Relaxed structures from a DFT study of Ga on Si's site at the Frank partial of interstitial type in Si (Fd-3m)

They can include metastable forms and reference structures, such as a clean host or a free molecule. Learned potentials proposed many of the starting structures, and made any amorphous part.

The defect in the dipole's cell (GaSi623, charge +1), relaxed in r2SCAN:
624
Lattice="20.0514 -20.3168 -0.0005 20.2121 20.3168 -0.0013 0 0 15.3992" pbc="T T T"
Si 25.359 -12.392 0.02
Si 18.648 -9.757 0.018
Si 14.119 -9.159 0.004
Si 20.897 -9.011 0.038
Si 14.137 -6.768 0.042
Si 25.565 6.793 0.039
Si 18.799 9.018 0.037
Si 25.58 9.185 0.001
Si 21.047 9.769 0.016
Si 14.335 12.396 0.02
Si 25.373 -10.047 0.056
Si 27.661 -9.521 0.098
Si 27.654 -7.136 0.113
Si 20.922 -6.661 0.075
Si 29.922 -6.557 0.125
Si 23.202 -5.976 0.095
Si 16.372 -5.896 0.065
Si 23.25 -3.603 0.13
Si 16.386 -3.516 0.115
Si 11.8 -2.813 0.119
Si 18.666 -2.737 0.123
Si 21.044 2.75 0.121
Si 27.925 2.889 0.105
Si 23.323 3.531 0.109
Si 16.454 3.603 0.136
Si 23.333 5.912 0.062
Si 16.496 5.978 0.097
Si 9.775 6.56 0.129
Si 18.776 6.667 0.075
Si 12.041 7.139 0.116
Si 12.037 9.521 0.099
Si 14.322 10.052 0.057
Si 29.936 -4.158 0.176
Si 25.536 -2.893 0.151
Si 25.544 -0.489 0.224
Si 18.716 -0.365 0.185
Si 20.997 0.377 0.181
Si 14.166 2.894 0.164
Si 9.757 4.162 0.175
Si 14.175 0.474 0.275
Si 11.913 -0.296 0.424
Ga 27.861 0.374 0.467
Si 8.295 -1.34 1.471
Si 31.369 1.362 1.488
Si 6.007 -1.136 1.599
Si 33.657 1.153 1.621
Si 35.829 -1.954 1.749
Si 33.716 -1.111 1.676
Si 5.95 1.126 1.662
Si 3.84 1.959 1.743
Si 37.803 1.982 1.739
Si 22.079 18.348 1.736
Si 19.738 -19.146 1.757
Si 17.559 -15.993 1.84
Si 6.383 -4.767 1.84
Si 8.502 -3.636 1.839
Si 31.19 3.667 1.831
Si 33.309 4.791 1.843
Si 22.128 16.007 1.836
Si 19.931 19.159 1.755
Si 24.115 -16.058 1.872
Si 19.755 -15.201 1.858
Si 13.082 -13.199 1.869
Si 26.441 -13.25 1.945
Si 19.753 -12.87 1.899
Si 15.265 -12.227 1.89
Si 21.988 -12.143 1.92
Si 15.275 -9.869 1.926
Si 10.81 -9.569 1.891
Si 17.503 -9.015 1.946
Si 10.857 -7.19 1.888
Si 33.331 -4.738 1.904
Si 35.628 -4.254 1.872
Si 6.361 4.74 1.899
Si 28.839 7.224 1.887
Si 22.196 9.03 1.944
Si 28.888 9.601 1.891
Si 24.422 9.891 1.923
Si 17.706 12.15 1.919
Si 24.43 12.248 1.886
Si 19.94 12.881 1.897
Si 26.613 13.225 1.865
Si 13.254 13.253 1.946
Si 19.934 15.212 1.856
Si 28.74 -10.44 2.028
Si 22.01 -9.807 1.96
Si 24.287 -9.182 1.984
Si 31 -7.495 2.036
Si 24.31 -6.819 2.017
Si 17.522 -6.653 1.986
Si 26.592 -6.198 2.041
Si 12.979 -6.029 1.97
Si 19.785 -5.879 2.004
Si 12.969 -3.594 2.034
Si 19.821 -3.515 2.044
Si 15.23 -2.735 2.047
Si 24.49 2.751 2.034
Si 19.888 3.528 2.042
Si 26.743 3.638 2.02
Si 19.918 5.891 2.003
Si 26.716 6.065 1.976
Si 13.108 6.206 2.044
Si 22.18 6.668 1.983
Si 15.389 6.824 2.018
Si 8.695 7.495 2.039
Si 15.41 9.188 1.984
Si 17.686 9.815 1.959
Si 10.957 10.441 2.027
Si 26.633 -3.791 2.071
Si 22.112 -2.786 2.057
Si 22.148 -0.409 2.108
Si 24.43 0.349 2.136
Si 17.574 0.422 2.117
Si 17.599 2.798 2.063
Si 10.791 3.155 2.135
Si 13.071 3.799 2.08
Si 28.918 -3.154 2.151
Si 15.305 -0.34 2.172
Si 28.857 -0.732 2.447
Si 10.874 0.718 2.423
Si 8.821 -0.07 3.334
Si 30.88 0.076 3.366
Si 5.028 -1.926 3.547
Si 32.549 -1.586 3.615
Si 7.148 1.597 3.582
Si 34.648 1.943 3.561
Si 20.752 -18.34 3.685
Si 2.872 -1.157 3.651
Si 36.831 -1.143 3.67
Si 2.839 1.156 3.668
Si 36.801 1.172 3.657
Si 18.92 18.351 3.685
Si 20.829 -15.999 3.778
Si 23.047 -15.261 3.8
Si 16.467 -15.225 3.771
Si 16.431 -12.903 3.81
Si 23.077 -12.947 3.842
Si 18.644 -12.097 3.828
Si 11.956 -10.228 3.817
Si 9.708 -6.537 3.803
Si 5.179 -4.215 3.755
Si 9.727 -4.147 3.787
Si 32.255 -3.876 3.825
Si 7.442 3.882 3.821
Si 29.967 4.171 3.783
Si 34.511 4.235 3.758
Si 29.988 6.564 3.799
Si 32.123 7.724 3.797
Si 27.74 10.256 3.817
Si 21.051 12.11 3.826
Si 27.784 12.619 3.795
Si 23.262 12.921 3.807
Si 16.617 12.953 3.842
Si 23.223 15.242 3.767
Si 16.644 15.267 3.801
Si 18.86 16.009 3.777
Si 25.358 -12.392 3.87
Si 25.373 -10.048 3.906
Si 18.65 -9.756 3.868
Si 27.66 -9.52 3.949
Si 14.117 -9.162 3.854
Si 20.899 -9.008 3.888
Si 14.136 -6.77 3.891
Si 20.925 -6.657 3.926
Si 23.205 -5.969 3.945
Si 16.371 -5.897 3.915
Si 23.331 5.911 3.911
Si 16.496 5.978 3.946
Si 18.776 6.667 3.924
Si 25.56 6.801 3.893
Si 18.799 9.018 3.887
Si 25.578 9.19 3.855
Si 12.038 9.522 3.949
Si 21.047 9.769 3.866
Si 14.323 10.052 3.907
Si 14.337 12.395 3.872
Si 27.657 -7.136 3.962
Si 29.927 -6.566 3.982
Si 29.941 -4.173 4.03
Si 23.251 -3.594 3.981
Si 16.386 -3.517 3.964
Si 25.539 -2.884 4.004
Si 11.799 -2.813 3.969
Si 18.665 -2.737 3.972
Si 18.717 -0.366 4.032
Si 20.998 0.377 4.026
Si 21.045 2.75 3.969
Si 27.9 2.83 3.958
Si 14.166 2.894 4.013
Si 23.325 3.528 3.953
Si 16.454 3.603 3.985
Si 9.756 4.162 4.025
Si 9.775 6.56 3.979
Si 12.041 7.14 3.966
Si 25.541 -0.463 4.102
Si 14.175 0.473 4.124
Si 11.912 -0.296 4.274
Si 27.808 0.302 4.28
Si 8.292 -1.34 5.321
Si 31.403 1.36 5.334
Si 6.004 -1.136 5.45
Si 33.748 -1.11 5.536
Si 5.947 1.126 5.512
Si 33.685 1.152 5.473
Si 19.742 -19.145 5.608
Si 35.852 -1.953 5.606
Si 3.836 1.958 5.596
Si 37.808 1.982 5.591
Si 22.078 18.349 5.586
Si 19.929 19.16 5.606
Si 24.114 -16.06 5.722
Si 17.56 -15.993 5.69
Si 19.755 -15.201 5.708
Si 13.082 -13.202 5.718
Si 19.753 -12.87 5.749
Si 15.265 -12.228 5.739
Si 10.809 -9.571 5.74
Si 10.857 -7.192 5.737
Si 6.383 -4.765 5.69
Si 35.63 -4.252 5.723
Si 8.501 -3.635 5.688
Si 31.193 3.659 5.685
Si 6.36 4.74 5.749
Si 33.309 4.788 5.692
Si 28.839 7.215 5.734
Si 28.887 9.596 5.739
Si 24.429 12.25 5.738
Si 19.94 12.881 5.747
Si 26.612 13.226 5.715
Si 19.935 15.212 5.706
Si 22.128 16.009 5.686
Si 26.441 -13.251 5.794
Si 21.988 -12.143 5.77
Si 15.274 -9.871 5.775
Si 22.011 -9.807 5.81
Si 24.287 -9.181 5.833
Si 17.503 -9.015 5.796
Si 17.521 -6.654 5.836
Si 12.979 -6.03 5.819
Si 33.333 -4.736 5.751
Si 26.719 6.05 5.816
Si 22.179 6.667 5.832
Si 22.195 9.03 5.794
Si 15.411 9.187 5.834
Si 17.686 9.815 5.809
Si 24.42 9.894 5.775
Si 17.706 12.15 5.77
Si 13.255 13.255 5.796
Si 28.741 -10.441 5.877
Si 31.003 -7.5 5.89
Si 24.31 -6.818 5.866
Si 26.591 -6.2 5.89
Si 19.783 -5.88 5.853
Si 26.627 -3.792 5.922
Si 12.969 -3.594 5.883
Si 19.817 -3.516 5.893
Si 22.106 -2.787 5.908
Si 15.23 -2.736 5.896
Si 17.599 2.798 5.911
Si 24.474 2.75 5.889
Si 19.888 3.528 5.89
Si 26.733 3.611 5.874
Si 13.071 3.798 5.929
Si 19.917 5.891 5.852
Si 13.108 6.204 5.893
Si 15.389 6.824 5.868
Si 8.694 7.495 5.889
Si 10.958 10.438 5.879
Si 28.906 -3.147 5.981
Si 22.133 -0.41 5.959
Si 15.305 -0.341 6.02
Si 17.574 0.421 5.965
Si 24.402 0.353 6
Si 10.791 3.155 5.984
Si 28.816 -0.706 6.281
Si 10.874 0.718 6.272
Si 8.821 -0.069 7.183
Si 30.864 0.083 7.191
Si 5.024 -1.926 7.398
Si 32.534 -1.583 7.447
Si 7.148 1.596 7.431
Si 34.657 1.946 7.417
Si 20.748 -18.341 7.541
Si 2.867 -1.158 7.504
Si 36.84 -1.141 7.529
Si 2.836 1.156 7.522
Si 36.808 1.173 7.511
Si 18.925 18.351 7.542
Si 20.829 -15.999 7.629
Si 23.046 -15.262 7.65
Si 16.467 -15.225 7.621
Si 5.178 -4.214 7.605
Si 9.727 -4.148 7.636
Si 29.966 4.169 7.633
Si 34.511 4.236 7.609
Si 29.987 6.561 7.649
Si 32.122 7.723 7.646
Si 27.784 12.617 7.644
Si 23.222 15.245 7.617
Si 18.861 16.009 7.628
Si 16.431 -12.903 7.66
Si 23.077 -12.948 7.692
Si 25.357 -12.392 7.719
Si 18.644 -12.096 7.677
Si 11.955 -10.229 7.666
Si 18.649 -9.756 7.717
Si 14.117 -9.163 7.703
Si 20.898 -9.008 7.737
Si 14.135 -6.771 7.741
Si 9.708 -6.538 7.651
Si 32.252 -3.873 7.671
Si 7.441 3.881 7.67
Si 25.563 6.789 7.738
Si 18.799 9.018 7.737
Si 25.58 9.183 7.7
Si 21.046 9.769 7.715
Si 27.74 10.252 7.664
Si 21.05 12.11 7.676
Si 14.338 12.395 7.721
Si 23.26 12.924 7.657
Si 16.618 12.953 7.692
Si 16.646 15.267 7.65
Si 25.373 -10.049 7.755
Si 27.659 -9.521 7.798
Si 27.655 -7.138 7.811
Si 20.924 -6.657 7.775
Si 29.921 -6.558 7.825
Si 23.203 -5.97 7.794
Si 16.37 -5.897 7.765
Si 23.246 -3.594 7.831
Si 16.384 -3.517 7.814
Si 11.799 -2.813 7.818
Si 18.663 -2.737 7.822
Si 21.039 2.75 7.82
Si 27.895 2.831 7.814
Si 23.317 3.531 7.808
Si 16.454 3.602 7.834
Si 23.33 5.912 7.761
Si 16.496 5.978 7.796
Si 9.776 6.559 7.829
Si 18.775 6.667 7.774
Si 12.042 7.136 7.815
Si 12.04 9.517 7.798
Si 14.324 10.052 7.757
Si 29.937 -4.159 7.87
Si 25.533 -2.885 7.855
Si 18.713 -0.366 7.882
Si 20.99 0.378 7.878
Si 14.166 2.894 7.863
Si 9.756 4.161 7.875
Si 25.518 -0.463 7.959
Si 14.175 0.473 7.973
Si 11.912 -0.297 8.123
Si 27.775 0.31 8.122
Si 8.294 -1.34 9.169
Si 31.385 1.361 9.173
Si 6.006 -1.136 9.299
Si 33.669 1.154 9.316
Si 33.727 -1.109 9.376
Si 5.949 1.126 9.362
Si 3.838 1.958 9.445
Si 22.076 18.349 9.443
Si 19.735 -19.146 9.465
Si 17.559 -15.993 9.541
Si 6.383 -4.766 9.539
Si 8.501 -3.635 9.538
Si 35.835 -1.95 9.455
Si 37.798 1.981 9.452
Si 31.19 3.659 9.536
Si 33.307 4.789 9.541
Si 22.128 16.008 9.538
Si 19.926 19.16 9.466
Si 24.115 -16.06 9.572
Si 19.754 -15.202 9.558
Si 26.441 -13.252 9.643
Si 13.081 -13.202 9.568
Si 19.753 -12.871 9.598
Si 15.264 -12.228 9.588
Si 21.988 -12.143 9.619
Si 15.274 -9.871 9.625
Si 10.809 -9.571 9.589
Si 17.502 -9.016 9.645
Si 10.857 -7.192 9.586
Si 33.331 -4.735 9.597
Si 35.628 -4.251 9.571
Si 6.36 4.739 9.598
Si 28.839 7.216 9.584
Si 22.195 9.03 9.643
Si 28.887 9.596 9.588
Si 24.42 9.894 9.62
Si 17.706 12.15 9.62
Si 24.429 12.25 9.584
Si 19.939 12.881 9.598
Si 26.612 13.225 9.563
Si 13.254 13.255 9.644
Si 19.935 15.212 9.557
Si 28.74 -10.443 9.725
Si 22.01 -9.808 9.659
Si 24.286 -9.183 9.682
Si 31.003 -7.504 9.729
Si 24.308 -6.819 9.715
Si 17.52 -6.654 9.686
Si 26.59 -6.203 9.738
Si 12.978 -6.03 9.669
Si 19.783 -5.88 9.703
Si 12.968 -3.594 9.733
Si 19.815 -3.517 9.743
Si 15.229 -2.736 9.746
Si 24.47 2.75 9.742
Si 19.886 3.528 9.742
Si 26.729 3.611 9.731
Si 19.917 5.892 9.702
Si 26.718 6.051 9.668
Si 13.108 6.204 9.744
Si 22.178 6.667 9.683
Si 15.389 6.823 9.718
Si 8.694 7.494 9.738
Si 15.411 9.187 9.683
Si 17.686 9.815 9.659
Si 10.958 10.436 9.723
Si 26.624 -3.796 9.77
Si 28.904 -3.152 9.828
Si 22.104 -2.787 9.759
Si 22.124 -0.411 9.811
Si 17.571 0.422 9.815
Si 17.597 2.798 9.762
Si 10.791 3.155 9.834
Si 13.071 3.798 9.779
Si 15.303 -0.341 9.871
Si 24.39 0.352 9.856
Si 28.811 -0.711 10.107
Si 10.875 0.717 10.122
Si 8.822 -0.071 11.032
Si 30.847 0.092 11.034
Si 5.03 -1.927 11.247
Si 32.516 -1.582 11.294
Si 7.151 1.596 11.28
Si 34.62 1.942 11.276
Si 20.752 -18.341 11.39
Si 2.874 -1.158 11.354
Si 36.816 -1.142 11.384
Si 2.839 1.155 11.371
Si 36.78 1.173 11.366
Si 18.908 18.352 11.396
Si 20.828 -15.999 11.478
Si 23.046 -15.262 11.499
Si 16.466 -15.226 11.47
Si 16.429 -12.904 11.51
Si 23.076 -12.948 11.541
Si 18.642 -12.097 11.527
Si 11.955 -10.228 11.516
Si 9.708 -6.538 11.501
Si 5.18 -4.216 11.455
Si 9.727 -4.148 11.486
Si 32.252 -3.876 11.518
Si 7.441 3.882 11.52
Si 29.965 4.172 11.484
Si 34.509 4.236 11.458
Si 29.987 6.564 11.499
Si 32.122 7.724 11.495
Si 25.578 9.189 11.546
Si 27.739 10.255 11.513
Si 21.051 12.109 11.526
Si 27.784 12.619 11.492
Si 23.263 12.92 11.507
Si 16.615 12.954 11.542
Si 23.224 15.242 11.467
Si 16.643 15.268 11.499
Si 18.859 16.009 11.477
Si 25.357 -12.394 11.568
Si 25.372 -10.05 11.604
Si 18.649 -9.757 11.567
Si 27.658 -9.525 11.646
Si 14.117 -9.162 11.552
Si 20.898 -9.009 11.587
Si 14.135 -6.77 11.591
Si 20.923 -6.658 11.625
Si 23.203 -5.972 11.643
Si 16.37 -5.897 11.614
Si 23.33 5.912 11.611
Si 16.496 5.978 11.646
Si 18.775 6.666 11.625
Si 25.559 6.8 11.584
Si 18.799 9.017 11.587
Si 12.038 9.521 11.648
Si 21.047 9.769 11.566
Si 14.323 10.051 11.606
Si 14.336 12.395 11.569
Si 27.654 -7.143 11.659
Si 29.924 -6.574 11.665
Si 29.94 -4.184 11.706
Si 23.246 -3.597 11.681
Si 16.384 -3.517 11.664
Si 25.534 -2.89 11.705
Si 11.8 -2.813 11.668
Si 18.663 -2.738 11.673
Si 18.709 -0.366 11.733
Si 20.985 0.378 11.729
Si 21.04 2.75 11.671
Si 27.892 2.835 11.671
Si 14.166 2.894 11.713
Si 23.32 3.53 11.664
Si 16.453 3.603 11.685
Si 9.756 4.161 11.724
Si 9.775 6.559 11.678
Si 12.041 7.139 11.665
Si 25.511 -0.47 11.805
Si 14.175 0.474 11.824
Si 11.913 -0.296 11.973
Si 27.773 0.303 11.958
Si 8.296 -1.341 13.02
Si 31.33 1.356 13.036
Si 6.008 -1.136 13.149
Si 33.692 -1.108 13.234
Si 5.951 1.126 13.212
Si 33.628 1.153 13.182
Si 19.735 -19.146 13.31
Si 35.809 -1.949 13.311
Si 3.841 1.959 13.294
Si 37.799 1.982 13.294
Si 22.078 18.348 13.288
Si 19.929 19.159 13.309
Si 24.115 -16.058 13.421
Si 17.558 -15.993 13.39
Si 19.754 -15.201 13.407
Si 13.081 -13.2 13.418
Si 19.752 -12.87 13.448
Si 15.264 -12.227 13.438
Si 10.809 -9.569 13.439
Si 10.857 -7.191 13.436
Si 6.384 -4.767 13.39
Si 33.33 -4.738 13.445
Si 35.626 -4.252 13.421
Si 8.502 -3.636 13.388
Si 31.187 3.666 13.39
Si 6.361 4.74 13.449
Si 33.308 4.791 13.39
Si 28.839 7.223 13.432
Si 28.887 9.6 13.437
Si 24.43 12.248 13.436
Si 19.94 12.881 13.447
Si 26.613 13.224 13.414
Si 19.934 15.212 13.405
Si 22.128 16.007 13.386
Si 26.441 -13.25 13.493
Si 21.988 -12.143 13.469
Si 15.274 -9.87 13.474
Si 22.01 -9.807 13.509
Si 24.287 -9.184 13.531
Si 17.502 -9.016 13.495
Si 17.52 -6.654 13.535
Si 12.979 -6.03 13.519
Si 26.715 6.064 13.507
Si 22.18 6.668 13.533
Si 22.196 9.03 13.493
Si 15.41 9.187 13.533
Si 17.686 9.815 13.509
Si 24.422 9.891 13.472
Si 17.706 12.15 13.469
Si 13.252 13.252 13.493
Si 28.739 -10.441 13.576
Si 30.999 -7.497 13.584
Si 24.308 -6.82 13.565
Si 26.593 -6.207 13.586
Si 19.783 -5.881 13.553
Si 26.629 -3.8 13.62
Si 12.969 -3.594 13.583
Si 19.817 -3.517 13.593
Si 22.107 -2.788 13.61
Si 15.23 -2.736 13.597
Si 24.482 2.749 13.593
Si 17.598 2.798 13.612
Si 19.887 3.528 13.593
Si 26.736 3.637 13.584
Si 13.071 3.799 13.629
Si 19.918 5.891 13.553
Si 13.108 6.205 13.593
Si 15.389 6.824 13.568
Si 8.695 7.495 13.588
Si 10.956 10.44 13.576
Si 28.925 -3.174 13.657
Si 22.126 -0.411 13.656
Si 15.305 -0.34 13.722
Si 24.395 0.347 13.711
Si 17.574 0.422 13.668
Si 10.791 3.155 13.684
Si 28.798 -0.775 13.892
Si 10.876 0.718 13.972
Si 8.823 -0.07 14.883
Si 30.799 0.08 14.913
Si 5.029 -1.927 15.096
Si 7.151 1.596 15.131
Si 34.631 1.946 15.114
Si 20.753 -18.34 15.235
Si 32.493 -1.589 15.161
Si 2.874 -1.158 15.201
Si 36.825 -1.143 15.223
Si 2.839 1.155 15.218
Si 36.788 1.172 15.207
Si 18.915 18.35 15.237
Si 20.829 -15.998 15.328
Si 23.047 -15.26 15.349
Si 16.466 -15.225 15.32
Si 5.18 -4.216 15.305
Si 9.727 -4.148 15.336
Si 29.967 4.209 15.334
Si 34.508 4.238 15.307
Si 29.994 6.586 15.349
Si 32.127 7.734 15.346
Si 27.785 12.617 15.344
Si 23.224 15.242 15.316
Si 16.642 15.266 15.348
Si 18.858 16.008 15.326
Si 16.429 -12.903 15.359
Si 23.077 -12.946 15.391
Si 18.643 -12.098 15.377
Si 11.958 -10.221 15.366
Si 9.708 -6.538 15.351
Si 32.256 -3.886 15.371
Si 7.442 3.882 15.37
Si 27.741 10.253 15.364
Si 21.051 12.11 15.375
Si 23.263 12.921 15.357
Si 16.616 12.953 15.391
